Relaxed structures from a DFT study of gaseous TiCl3I; name: trichloroiodotitanium

They can include metastable forms and fragments. An ion may have rearranged or come apart. Learned potentials proposed many of the starting structures.

The cation of TiCl3I (3 Cl, 1 I and 1 Ti atoms, charge +1, doublet), relaxed in ωB97X-D3(BJ):
5
pbc="F F F"
Ti -0.126 -0.156 -0.177
Cl -1.658 -1.318 0.698
Cl 1.196 -1.244 -1.414
Cl -0.717 1.754 -0.904
I 1.305 0.963 1.797

The anion of TiCl3I (3 Cl, 1 I and 1 Ti atoms, charge -1, doublet), relaxed in ωB97X-D3(BJ):
5
pbc="F F F"
Ti -0.091 -0.011 0.044
Cl -0.057 1.661 1.581
Cl -0.6 -2.015 0.968
Cl -1.552 0.658 -1.561
I 2.301 -0.293 -1.031
